Relaxed surfaces of W3Al (Pm-3n)

Miller indices refer to the conventional cell with roughly a = 5.0 Å. A slab's termination, or an adsorbate's site, needn't be the most stable one. Unless it was free, the lattice is the bulk crystal's, which may come from another functional.

A (111) slab (16 Al and 48 W atoms), relaxed in r2SCAN:
64
Lattice="7.0313 0 0 0 12.1785 0 0 0 26.222" pbc="T T F"
W 6.414 2.446 7.647
W 5.904 5.353 7.639
W 1.664 4.357 7.67
Al 3.446 6.372 8.02
Al 0.007 12.078 8.093
W 4.258 0.585 8.788
W 1.74 2.171 8.846
W 4.424 3.526 8.765
W 5.566 8.198 8.795
W 0.723 6.503 8.891
W 1.018 9.418 8.935
Al 3.621 10.123 9.468
Al 6.977 4.045 9.696
W 1.822 0.043 10.222
W 6.092 1.465 10.194
W 2.64 4.583 10.23
W 5.206 6.148 10.206
W 6.258 10.597 10.208
W 2.562 7.621 10.282
Al 3.526 2.049 10.96
Al 7.001 8.097 11.05
W 1.797 10.141 11.634
W 4.418 11.638 11.649
W 0.874 2.487 11.679
W 5.231 4.089 11.707
W 0.88 5.586 11.706
W 4.377 8.655 11.691
Al 3.497 6.129 12.398
Al 0.015 12.138 12.362
W 2.643 0.495 13.089
W 5.287 1.998 13.082
W 2.61 3.57 13.089
W 6.126 6.579 13.133
W 1.771 8.151 13.14
W 6.158 9.654 13.133
Al 7.013 4.02 13.824
Al 3.531 10.19 13.86
W 0.861 1.494 14.531
W 4.395 4.563 14.516
W 1.715 6.059 14.515
W 4.39 7.662 14.543
W 5.313 0.008 14.588
W 0.903 10.689 14.573
Al 3.485 2.052 15.172
Al 0.01 8.1 15.262
W 6.078 2.528 15.94
W 1.691 4.001 16.016
W 6.156 5.566 15.992
W 2.576 8.683 16.028
W 5.338 10.105 16
W 2.743 11.731 16.014
Al 3.461 6.104 16.526
Al 0.105 0.026 16.754
W 4.533 0.731 17.287
W 4.238 3.646 17.331
W 2.05 1.951 17.427
W 5.255 7.978 17.376
W 0.743 9.564 17.434
W 0.908 6.623 17.457
Al 3.522 10.249 18.129
Al 6.961 3.777 18.202
W 2.389 4.796 18.583
W 5.18 5.792 18.552
W 2.899 7.702 18.575
